Relaxed structures from a DFT study of these cases:
- bis(ethylcyclopentadienyl)ruthenium adsorbed on a full inhibitor layer of acetylacetone (enol) (bound by Hacac + OH* → C5H7O2* + H2O; 2.8 per nm²) on wurtzite CoO(0001) with 5.7 bridging OH per nm² (a model of cobalt's native oxide)
- the reaction Ru(EtCp)2 → C14H17Ru* + H* (by C-H scission, and then H2O leaves to the gas; Ru(EtCp)2 = bis(ethylcyclopentadienyl)ruthenium) at a full inhibitor layer of acetylacetone (enol) (bound by Hacac + OH* → C5H7O2* + H2O; 2.8 per nm²) on wurtzite CoO(0001) with 5.7 bridging OH per nm² (a model of cobalt's native oxide)
- the reaction O-H* + Ru(EtCp)2 → O-Ru(EtCp)* + EtCpH (Ru(EtCp)2 = bis(ethylcyclopentadienyl)ruthenium) at a full inhibitor layer of acetylacetone (enol) (bound by Hacac + OH* → C5H7O2* + H2O; 2.8 per nm²) on wurtzite CoO(0001) with 5.7 bridging OH per nm² (a model of cobalt's native oxide)
- the reaction [C5H7O2]* + Ru(EtCp)2 → EtCp* + [C5H7O2]Ru(EtCp)* (Ru(EtCp)2 = bis(ethylcyclopentadienyl)ruthenium) at a full inhibitor layer of acetylacetone (enol) (bound by Hacac + OH* → C5H7O2* + H2O; 2.8 per nm²) on wurtzite CoO(0001) with 5.7 bridging OH per nm² (a model of cobalt's native oxide)
- bis(ethylcyclopentadienyl)ruthenium adsorbed on a full inhibitor layer of acetylacetone (enol) (bound by Hacac + OH* → C5H7O2* + H2O; 2.8 per nm²), less one molecule per cell, on wurtzite CoO(0001) with 5.7 bridging OH per nm² (a model of cobalt's native oxide)
- the reaction Ru(EtCp)2 → C14H17Ru* + H* (by C-H scission, and then H2O leaves to the gas; Ru(EtCp)2 = bis(ethylcyclopentadienyl)ruthenium) at a full inhibitor layer of acetylacetone (enol) (bound by Hacac + OH* → C5H7O2* + H2O; 2.8 per nm²), less one molecule per cell, on wurtzite CoO(0001) with 5.7 bridging OH per nm² (a model of cobalt's native oxide)
- the reaction O-H* + Ru(EtCp)2 → O-Ru(EtCp)* + EtCpH (Ru(EtCp)2 = bis(ethylcyclopentadienyl)ruthenium) at a full inhibitor layer of acetylacetone (enol) (bound by Hacac + OH* → C5H7O2* + H2O; 2.8 per nm²), less one molecule per cell, on wurtzite CoO(0001) with 5.7 bridging OH per nm² (a model of cobalt's native oxide)

They can include metastable forms and reference structures, such as a clean host or a free molecule. Learned potentials proposed many of the starting structures, and made any amorphous part.

A slab (C20Co48H40O60), relaxed in r2SCAN+rVV10 with the first 40 atoms held:
168
Lattice="12.7368 0 0 -6.3684 11.0304 0 0 0 25" pbc="T T F"
H 1.754 0.906 6.001
H 8.122 0.905 6.001
H 0.161 3.662 6
H 6.529 3.664 6.001
H -1.429 6.42 6.001
H 4.937 6.42 6.001
H -3.023 9.176 6.001
H 3.343 9.177 6.001
O 1.616 0.841 6.953
O 7.983 0.842 6.953
O 4.662 0.851 7.036
O 11.029 0.853 7.035
O 0.023 3.599 6.952
O 3.07 3.609 7.035
O 6.391 3.6 6.953
O 9.437 3.61 7.036
O -1.568 6.356 6.953
O 1.477 6.366 7.035
O 4.799 6.357 6.953
O 7.845 6.368 7.035
O -3.161 9.113 6.953
O -0.115 9.124 7.035
O 3.206 9.114 6.953
O 6.253 9.125 7.036
Co -0.131 1.685 7.573
Co 6.237 1.686 7.574
Co -1.722 4.443 7.574
Co 4.645 4.444 7.574
Co -3.314 7.199 7.574
Co 3.053 7.201 7.574
Co -4.906 9.958 7.574
Co 1.461 9.959 7.574
Co 3.227 1.888 7.74
Co 9.595 1.89 7.74
Co 1.635 4.645 7.739
Co 8.002 4.647 7.74
Co 0.044 7.403 7.741
Co 6.411 7.405 7.739
Co -1.549 10.16 7.74
Co 4.818 10.162 7.739
O -0.057 1.845 9.534
O 6.325 1.822 9.54
O 4.726 4.548 9.516
O -1.678 4.584 9.519
O 3.125 7.321 9.527
O -3.272 7.416 9.519
O -4.764 10.142 9.526
O 1.546 10.115 9.515
O 3.204 1.799 9.681
O 9.544 1.867 9.705
O 1.588 4.551 9.692
O 7.917 4.616 9.7
O 0.02 7.277 9.678
O 6.321 7.382 9.678
O -1.549 10.126 9.702
O 4.748 10.139 9.677
Co -1.689 6.44 10.098
Co 4.712 6.377 10.147
Co 3.126 9.172 10.136
Co 7.915 0.913 10.21
Co 1.542 0.955 10.209
Co 6.298 3.65 10.222
Co -0.084 3.689 10.211
Co -3.191 9.226 10.24
Co 7.928 6.477 10.314
Co 0.024 9.136 10.285
Co 6.381 9.255 10.254
Co 4.782 0.938 10.427
Co 11.134 0.948 10.37
Co 3.187 3.632 10.364
Co 9.518 3.711 10.398
Co 1.608 6.377 10.384
O -1.795 6.456 12.006
O 7.955 0.818 12.139
O 1.522 0.975 12.139
O -0.164 3.741 12.135
O 4.781 6.272 12.069
O 3.133 9.107 12.059
O 6.293 3.59 12.174
O 0.053 8.924 12.24
O -3.055 9.265 12.201
O 6.402 9.319 12.215
O 11.112 0.87 12.345
O 3.198 3.566 12.29
O 7.849 6.555 12.292
O 4.758 0.929 12.407
O 9.417 3.771 12.362
O 1.649 6.321 12.377
Co 6.18 7.443 12.716
Co -4.69 10.178 12.68
Co 7.787 4.682 12.836
Co -0.108 7.064 12.815
Co 3.277 7.313 12.753
Co 1.585 9.978 12.827
Co -1.407 10.077 12.848
Co 6.433 1.796 12.863
Co -0.059 1.92 12.856
Co -1.676 4.716 12.894
Co -3.237 7.418 12.869
Co 4.686 10.05 12.934
Co 9.458 1.793 13.004
Co 1.559 4.429 12.966
Co 4.756 4.506 12.986
Co 3.042 1.781 13.232
O 4.719 8.215 13.993
O 1.273 2.775 14.117
O 6.37 5.11 14.341
O -0.652 5.798 14.303
O 2.883 10.559 14.325
O 7.866 2.243 14.354
O 10.722 2.525 14.449
O 0.011 10.439 14.351
O -3.9 10.849 14.403
O 3.528 5.187 14.462
O -2.838 7.645 14.729
H -1.32 6.352 14.75
H 4.821 7.951 14.914
H -2.886 8.593 14.891
O 3.807 2.141 15.121
H 1.235 2.773 15.076
H 6.639 9.688 15.21
C 6.28 5.68 15.487
C 7.98 2.516 15.601
C 3.764 5.746 15.574
H 8.182 6.666 15.551
C 0.212 10.183 15.587
C 2.713 10.43 15.585
C -4.394 10.916 15.583
C 10.474 2.827 15.657
H 5.906 2.934 15.792
H 2.141 7.088 15.837
H 11.076 0.052 15.946
H -0.615 4.102 15.985
H -4.773 8.876 16.023
C -5.332 9.817 15.983
C 5.052 5.993 16.096
C 3.26 1.915 16.232
C 9.195 2.792 16.239
C 7.559 6.01 16.177
H -1.294 8.809 16.153
C 1.475 10.214 16.2
H -1.812 10.495 16.158
H 8.149 5.098 16.302
H 1.779 5.444 16.302
C 2.558 6.208 16.342
C 6.719 2.539 16.4
C -0.984 9.829 16.411
C 3.949 10.472 16.437
C 2.318 0.887 16.486
H -0.359 2.432 16.523
C -1.087 3.25 16.488
H 4.352 9.46 16.543
H 6.445 1.513 16.662
H 6.93 9.999 16.946
H 4.163 3.674 17.088
H 5.102 6.444 17.079
H 7.4 6.476 17.148
H 9.136 3.028 17.294
H 6.823 3.113 17.32
H 1.492 10.06 17.271
C 3.627 2.786 17.412
H 2.786 6.471 17.374
H 3.743 10.864 17.433
H 1.899 0.831 17.483
H -1.368 3.526 17.504
H -0.784 9.874 17.48
H 2.731 3.075 17.965
H 4.263 2.226 18.103

A slab (C34Co48H58O60Ru), relaxed in r2SCAN+rVV10 with the first 40 atoms held:
201
Lattice="12.7368 0 0 -6.3684 11.0304 0 0 0 32.5" pbc="T T F"
H 1.754 0.906 6.001
H 8.122 0.905 6.001
H 0.161 3.662 6
H 6.529 3.664 6.001
H -1.429 6.42 6.001
H 4.937 6.42 6.001
H -3.023 9.176 6.001
H 3.343 9.177 6.001
O 1.616 0.841 6.953
O 7.983 0.842 6.953
O 4.662 0.851 7.036
O 11.029 0.853 7.035
O 0.023 3.599 6.952
O 3.07 3.609 7.035
O 6.391 3.6 6.953
O 9.437 3.61 7.036
O -1.568 6.356 6.953
O 1.477 6.366 7.036
O 4.799 6.357 6.953
O 7.845 6.368 7.035
O -3.161 9.113 6.953
O -0.115 9.124 7.035
O 3.206 9.114 6.953
O 6.253 9.125 7.036
Co -0.131 1.685 7.573
Co 6.237 1.686 7.574
Co -1.722 4.443 7.574
Co 4.645 4.444 7.574
Co -3.314 7.199 7.574
Co 3.053 7.201 7.574
Co -4.906 9.958 7.574
Co 1.461 9.959 7.574
Co 3.227 1.888 7.74
Co 9.595 1.89 7.74
Co 1.635 4.645 7.739
Co 8.002 4.647 7.74
Co 0.044 7.403 7.741
Co 6.411 7.405 7.739
Co -1.549 10.16 7.74
Co 4.818 10.162 7.739
O -0.054 1.85 9.515
O 4.732 4.548 9.519
O -1.724 4.609 9.535
O 3.113 7.301 9.532
O -3.241 7.372 9.543
O -4.75 10.114 9.522
O 1.578 10.151 9.503
O 6.331 1.832 9.551
O 3.201 1.834 9.673
O 9.541 1.864 9.699
O 1.59 4.571 9.691
O 7.888 4.604 9.706
O -0.002 7.269 9.681
O 6.344 7.363 9.683
O -1.592 10.144 9.692
O 4.767 10.109 9.668
Co 1.555 0.94 10.145
Co -0.096 3.706 10.117
Co 3.132 9.159 10.123
Co -1.678 6.438 10.232
Co 4.718 6.377 10.15
Co 0.023 9.162 10.182
Co 7.914 0.928 10.25
Co 11.133 0.926 10.319
Co 6.279 3.646 10.285
Co 7.944 6.457 10.346
Co -3.19 9.184 10.267
Co 6.396 9.234 10.271
Co 4.77 0.963 10.415
Co 3.19 3.659 10.373
Co 9.473 3.694 10.388
Co 1.585 6.392 10.413
O -0.187 3.747 12.046
O 3.153 9.07 12.035
O 1.541 0.97 12.066
O 4.811 6.258 12.07
O 0.064 9.048 12.108
O 7.974 0.859 12.184
O 6.256 3.6 12.243
O -1.646 6.488 12.178
O -3.051 9.184 12.23
O 6.435 9.312 12.226
O 11.109 0.823 12.27
O 3.179 3.629 12.303
O 7.909 6.499 12.326
O 4.703 0.996 12.383
O 9.36 3.707 12.388
O 1.615 6.329 12.415
Co -0.061 1.875 12.699
Co -1.725 4.684 12.691
Co 6.248 7.415 12.706
Co -1.427 10.129 12.718
Co -4.652 10.176 12.655
Co 3.293 7.282 12.763
Co 1.621 9.99 12.808
Co 6.411 1.791 12.914
Co 1.508 4.423 12.92
Co 7.748 4.657 12.941
Co -0.011 7.27 12.936
Co 4.684 10.009 12.938
Co 9.5 1.778 13.026
Co 4.726 4.554 13.072
Co -3.21 7.375 13.07
Co 2.984 1.843 13.204
O 4.789 8.17 13.946
O 1.065 2.816 14.055
O 0.081 10.626 14.143
H -1.424 3.808 14.249
O 2.43 0.004 14.32
O 7.814 2.307 14.434
O 2.849 10.186 14.419
O 6.309 5.167 14.456
O 3.398 5.294 14.492
H -1.271 8.192 14.633
O 10.576 1.685 14.691
O -0.442 7.688 14.797
O -2.969 7.543 14.867
H 4.839 8.002 14.891
H 1.133 2.61 14.991
O 3.61 2.371 15.108
C -1.51 4.496 15.104
H 6.642 9.749 15.198
C 0.103 10.459 15.419
C -4.407 11.004 15.509
H 9.064 4.414 15.628
H 0.648 4.733 15.605
C 3.631 5.834 15.619
C 6.155 5.806 15.56
H 8.141 6.677 15.616
H -4.608 8.913 15.632
C 2.536 10.012 15.64
C 7.862 2.216 15.711
H -1.923 9.975 15.658
H 4.823 0.633 15.794
H 5.761 2.633 15.819
H 1.697 6.764 15.839
C 10.285 1.675 15.924
C -5.218 9.8 15.858
C 10.077 4.555 15.968
C -0.369 4.722 15.956
Ru -1.659 6.436 16.037
C 4.909 6.079 16.143
C 1.24 10.139 16.149
C -1.201 10.675 16.082
C 3.078 2.076 16.217
H 4.589 10.039 16.232
C 7.356 6.297 16.29
H 12.183 0.829 16.393
C 2.218 0.98 16.441
C 9.004 1.88 16.442
C 2.451 6.256 16.449
C 6.622 2.556 16.481
H 3.733 8.547 16.595
C 3.642 9.636 16.58
H -2.757 8.689 16.716
C 11.438 1.467 16.864
H 1.983 5.366 16.872
H 7.804 5.481 16.861
H -5.542 9.789 16.899
H -0.824 2.434 17.048
H 6.755 3.525 16.973
H 7.085 7.075 17.003
H -0.149 8.287 17.003
H 3.99 3.797 17.136
H 4.944 6.562 17.111
H 1.12 10.029 17.218
H -1.176 10.567 17.164
H 6.436 1.822 17.266
C -2.249 4.727 17.322
C -0.816 4.845 17.293
H 2.74 6.893 17.283
H 1.814 0.859 17.438
C 3.426 2.913 17.423
C -2.311 8.035 17.444
H 8.888 1.816 17.517
C -0.924 7.834 17.604
H 3.441 9.965 17.599
H 11.131 1.048 17.821
H 2.52 3.203 17.963
H 4.03 2.319 18.116
H 8.733 3.997 18.246
H -0.189 5.024 18.154
C 9.633 4.543 18.543
H -3.864 7.273 18.835
C -2.965 7.899 18.796
H 9.291 5.494 18.947
C -0.701 7.418 18.993
H -3.305 8.9 19.108
H 10.698 2.802 19.297
H 0.268 7.148 19.401
C 10.344 3.771 19.652
C -1.85 7.432 19.696
H -1.529 4.327 20.021
H 9.673 3.601 20.496
C -2.052 7.083 21.131
H -2.736 6.228 21.211
H -1.1 6.758 21.562
H -3.604 8.543 21.572
H -1.968 9.109 21.911
C -2.627 8.24 21.953
H -2.751 7.954 22.999

A slab (C27Co48H48O60Ru), relaxed in r2SCAN+rVV10 with the first 40 atoms held:
184
Lattice="12.7368 0 0 -6.3684 11.0304 0 0 0 32.5" pbc="T T F"
H 1.754 0.906 6.001
H 8.122 0.905 6.001
H 0.161 3.662 6
H 6.529 3.664 6.001
H -1.429 6.42 6.001
H 4.937 6.42 6.001
H -3.023 9.176 6.001
H 3.343 9.177 6.001
O 1.616 0.841 6.953
O 7.983 0.842 6.953
O 4.662 0.851 7.036
O 11.029 0.853 7.035
O 0.023 3.599 6.952
O 3.07 3.609 7.035
O 6.391 3.6 6.953
O 9.437 3.61 7.036
O -1.568 6.356 6.953
O 1.477 6.366 7.036
O 4.799 6.357 6.953
O 7.845 6.368 7.035
O -3.161 9.113 6.953
O -0.115 9.124 7.035
O 3.206 9.114 6.953
O 6.253 9.125 7.036
Co -0.131 1.685 7.573
Co 6.237 1.686 7.574
Co -1.722 4.443 7.574
Co 4.645 4.444 7.574
Co -3.314 7.199 7.574
Co 3.053 7.201 7.574
Co -4.906 9.958 7.574
Co 1.461 9.959 7.574
Co 3.227 1.888 7.74
Co 9.595 1.89 7.74
Co 1.635 4.645 7.739
Co 8.002 4.647 7.74
Co 0.044 7.403 7.741
Co 6.411 7.405 7.739
Co -1.549 10.16 7.74
Co 4.818 10.162 7.739
O -0.049 1.887 9.525
O -1.723 4.587 9.529
O 4.744 4.556 9.525
O 3.123 7.332 9.526
O -3.273 7.387 9.526
O -4.757 10.15 9.515
O 1.563 10.138 9.503
O 6.336 1.836 9.561
O 3.207 1.823 9.676
O 9.533 1.83 9.701
O 1.568 4.57 9.69
O 7.933 4.579 9.719
O -0.015 7.303 9.677
O 6.336 7.343 9.671
O 4.771 10.107 9.676
O -1.604 10.153 9.687
Co 3.12 9.178 10.149
Co 1.545 0.966 10.171
Co -0.11 3.728 10.213
Co -1.699 6.433 10.158
Co 4.709 6.389 10.164
Co -3.206 9.199 10.239
Co 0.001 9.19 10.212
Co 6.411 9.212 10.23
Co 7.907 0.904 10.261
Co 11.152 0.936 10.307
Co 3.18 3.662 10.339
Co 6.298 3.656 10.283
Co 7.933 6.447 10.336
Co 4.779 0.954 10.422
Co 9.516 3.652 10.42
Co 1.582 6.407 10.367
O 1.526 1.002 12.103
O -0.232 3.867 12.141
O 4.759 6.32 12.082
O -1.714 6.501 12.076
O -0.001 9.154 12.146
O 3.119 9.181 12.076
O 7.947 0.77 12.201
O -3.082 9.173 12.195
O 6.488 9.218 12.179
O 11.183 0.849 12.271
O 3.175 3.596 12.264
O 6.299 3.647 12.267
O 1.614 6.399 12.338
O 7.874 6.465 12.305
O 4.741 0.973 12.398
O 9.438 3.549 12.417
Co -4.672 10.184 12.641
Co -0.044 1.992 12.738
Co -0.037 7.314 12.748
Co 7.885 4.617 12.828
Co 3.267 7.365 12.778
Co 6.239 7.362 12.833
Co 4.768 9.995 12.762
Co 6.432 1.805 12.868
Co -1.799 4.779 12.882
Co 1.549 9.982 12.925
Co -1.529 10.11 12.895
Co 1.519 4.473 12.984
Co 4.7 4.565 13.005
Co -3.231 7.383 13.004
Co 9.529 1.616 13.067
Co 3.043 1.831 13.148
O 4.783 8.29 13.978
O 0.92 2.948 14.165
O 3.131 5.231 14.251
O -3.975 11.01 14.315
O 7.768 2.049 14.424
O 5.964 5.418 14.485
O -0.742 7.278 14.532
O -0.496 10.349 14.574
O 2.288 9.665 14.711
O 10.436 1.116 14.801
H 9.772 3.314 14.802
O -3.476 7.504 14.783
H 1.302 2.513 14.934
H 4.569 8.267 14.915
O 3.591 2.334 15.083
H 6.402 9.96 15.171
Ru -2.315 6.055 15.268
H -0.234 7.658 15.256
C 1.838 0.014 15.465
H -0.428 3.784 15.503
C 3.163 5.53 15.49
C 10.089 3.979 15.583
C 5.627 5.913 15.611
H 1.102 6.055 15.612
H -4.917 8.98 15.55
C 7.711 1.852 15.693
C -0.511 9.846 15.746
H -2.498 9.106 15.786
C -5.437 9.912 15.801
H 7.576 6.798 15.873
C 1.954 9.468 15.914
C 10.092 1.204 16.017
H 5.665 1.435 15.991
H 6.056 3.131 16.034
C -1.295 4.223 15.973
C 3.069 2.036 16.195
C 1.856 5.537 16.212
C 4.334 5.874 16.158
H 1.502 4.508 16.314
C 2.107 1.021 16.391
C 6.409 2.147 16.35
H 8.127 4.624 16.412
C 9.199 4.712 16.423
C 6.657 6.626 16.435
C 0.651 9.467 16.43
C -1.821 9.673 16.435
C 8.788 1.446 16.473
H 4.009 9.561 16.494
H 12.147 1.008 16.557
H -2.267 10.652 16.619
H 6.244 7.578 16.777
H 6.999 9.917 16.849
H 3.2 8.043 16.891
C 3.077 9.128 16.859
C 11.183 1.108 17.05
C -1.344 5.199 17.003
H 4.092 3.649 17.195
H 1.928 5.985 17.203
H 4.244 6.198 17.187
C -2.724 5.513 17.289
H 6.874 6.047 17.338
H 1.677 0.926 17.379
H 6.474 2.098 17.436
C 3.5 2.773 17.439
H -1.715 9.147 17.384
H 8.636 1.436 17.545
H -0.501 5.652 17.505
H 0.539 9.185 17.47
H 11.185 2.022 17.648
H 11.024 0.271 17.733
H 2.881 9.479 17.873
H 2.627 3.065 18.026
H -3.915 7.155 17.958
H 4.092 2.1 18.065
C -3.179 6.453 18.359
H -2.325 7.053 18.686
H 8.099 5.111 19.249
C 8.965 5.704 19.554
H 9.696 5.016 19.984
H 8.645 6.395 20.336

A slab (C34Co48H58O60Ru), relaxed in r2SCAN+rVV10 with the first 40 atoms held:
201
Lattice="12.7368 0 0 -6.3684 11.0304 0 0 0 32.5" pbc="T T F"
H 1.754 0.906 6.001
H 8.122 0.905 6.001
H 0.161 3.662 6
H 6.529 3.664 6.001
H -1.429 6.42 6.001
H 4.937 6.42 6.001
H -3.023 9.176 6.001
H 3.343 9.177 6.001
O 1.616 0.841 6.953
O 7.983 0.842 6.953
O 4.662 0.851 7.036
O 11.029 0.853 7.035
O 0.023 3.599 6.952
O 3.07 3.609 7.035
O 6.391 3.6 6.953
O 9.437 3.61 7.036
O -1.568 6.356 6.953
O 1.477 6.366 7.036
O 4.799 6.357 6.953
O 7.845 6.368 7.035
O -3.161 9.113 6.953
O -0.115 9.124 7.035
O 3.206 9.114 6.953
O 6.253 9.125 7.036
Co -0.131 1.685 7.573
Co 6.237 1.686 7.574
Co -1.722 4.443 7.574
Co 4.645 4.444 7.574
Co -3.314 7.199 7.574
Co 3.053 7.201 7.574
Co -4.906 9.958 7.574
Co 1.461 9.959 7.574
Co 3.227 1.888 7.74
Co 9.595 1.89 7.74
Co 1.635 4.645 7.739
Co 8.002 4.647 7.74
Co 0.044 7.403 7.741
Co 6.411 7.405 7.739
Co -1.549 10.16 7.74
Co 4.818 10.162 7.739
O 6.335 1.834 9.529
O -0.081 1.879 9.521
O 4.74 4.52 9.535
O -1.641 4.657 9.53
O 3.12 7.283 9.539
O -3.171 7.385 9.521
O 1.522 10.124 9.526
O -4.855 10.166 9.508
O 3.134 1.818 9.7
O 9.522 1.878 9.663
O 1.603 4.615 9.714
O 7.886 4.602 9.697
O 0.045 7.342 9.703
O 6.319 7.352 9.677
O -1.563 10.059 9.683
O 4.706 10.072 9.655
Co -3.268 9.239 10.148
Co 1.47 0.941 10.225
Co 7.922 0.917 10.206
Co 11.098 0.906 10.247
Co -0.064 3.719 10.191
Co 4.711 6.357 10.176
Co 7.973 6.488 10.245
Co 3.079 9.135 10.151
Co 4.77 0.892 10.256
Co 6.291 3.628 10.299
Co 9.537 3.723 10.293
Co -1.592 6.475 10.282
Co 6.34 9.224 10.28
Co 3.178 3.672 10.372
Co 0.026 9.162 10.412
Co 1.582 6.439 10.491
O 8.041 0.943 12.132
O -0.042 3.687 12.134
O 4.823 6.198 12.1
O 3.047 9.04 12.072
O -3.35 9.413 12.061
O 10.98 0.731 12.162
O 4.781 0.872 12.222
O 1.382 0.981 12.193
O 9.536 3.737 12.245
O -1.506 6.539 12.224
O 8.02 6.6 12.209
O 6.348 9.251 12.213
O 6.344 3.523 12.274
O 3.227 3.632 12.361
O 0.046 9.161 12.367
O 1.561 6.433 12.49
Co -3.107 7.58 12.642
Co -0.248 1.848 12.684
Co 3.11 1.761 12.709
Co 7.928 4.676 12.652
Co 3.28 7.245 12.746
Co 6.429 1.693 12.845
Co -1.597 4.702 12.772
Co 6.278 7.369 12.752
Co 1.578 4.525 12.943
Co 4.639 9.94 12.887
Co -1.632 10.051 12.853
Co 1.634 10.118 12.883
Co 9.525 1.832 13.027
Co -4.879 10.217 13.001
Co 4.852 4.538 13.117
Co -0.038 7.415 13.467
O 4.735 8.021 13.973
O -1.941 8.426 14.033
O 11.256 2.19 14.217
O 6.771 5.285 14.15
O 6.781 0.18 14.346
O 2.893 0.498 14.253
O 3.17 10.536 14.275
O 8.542 2.61 14.676
O -1.273 4.933 14.736
O 1.077 4.137 14.772
H -0.29 4.528 14.825
O -5.116 9.353 14.818
H 4.806 7.881 14.92
H -2.191 8.547 14.95
O 4.259 4.758 15.042
H -1.098 5.852 15.029
H 8.696 6.973 15.077
H 9.131 5.281 15.285
C 7.034 5.692 15.331
H 0.226 0.746 15.418
H 1.476 4.73 15.425
H 2.461 6.561 15.365
C 2.824 0.701 15.514
C 11.285 1.99 15.484
H 4.129 2.378 15.493
C 3.03 10.446 15.543
C 7.019 0.144 15.608
C 8.448 6.06 15.634
C 0.397 7.406 15.589
H 2.455 2.768 15.696
H 5.131 10.166 15.785
H 0.547 2.4 15.891
C 8.928 2.603 15.879
C -0.146 1.568 16.032
C 3.223 2.045 15.997
C 1.751 7.098 15.986
C -4.824 9.677 16.011
C 4.77 5.163 16.128
H 4.986 0.174 16.217
C 1.839 10.756 16.195
C 10.198 2.192 16.31
C 6.041 5.742 16.299
C 4.211 9.998 16.342
H 5.829 1.693 16.409
H -1.808 9.421 16.394
C -4.044 10.777 16.396
C 5.933 0.614 16.515
H 4.118 8.926 16.529
H 7.035 3.375 16.555
H 8.611 6.237 16.696
H -2.23 7.744 16.695
H 6.559 8.177 16.709
C -0.138 8.115 16.754
H -1.152 3.971 16.89
C 7.992 3.065 16.962
C -1.557 8.551 17.005
H -0.185 1.269 17.078
H 3.357 2.067 17.078
C 7.298 8.859 17.116
H 2.926 4.963 17.234
H 6.324 6.025 17.304
C 2.069 7.657 17.266
H 4.251 10.496 17.31
H 1.857 10.704 17.273
H 10.355 2.094 17.376
C 4.003 4.919 17.393
H 8.442 3.905 17.496
H -3.994 11.003 17.453
H 6.135 0.384 17.56
Ru 0.487 6.243 17.618
H -4.67 8.277 17.632
H 7.845 2.267 17.693
C -0.67 4.397 17.749
C 0.898 8.317 17.732
H 1.337 3.401 17.811
H 4.26 3.92 17.757
H 3.012 7.601 17.79
H 6.834 9.509 17.862
C 0.65 4.126 18.222
H 4.283 5.629 18.171
H -2.24 5.802 18.501
C -1.863 8.919 18.453
C -1.249 5.382 18.599
H -2.917 9.169 18.574
H 0.805 8.846 18.67
H -1.291 9.793 18.772
H -1.621 8.098 19.128
C 0.904 4.958 19.358
C -0.279 5.733 19.585
H 2.951 4.52 19.736
C 2.085 4.911 20.273
H -0.401 6.457 20.378
H 2.343 5.925 20.594
H 1.565 3.016 21.198
C 1.809 4.037 21.499
H 0.963 4.424 22.069
H 2.677 3.999 22.161
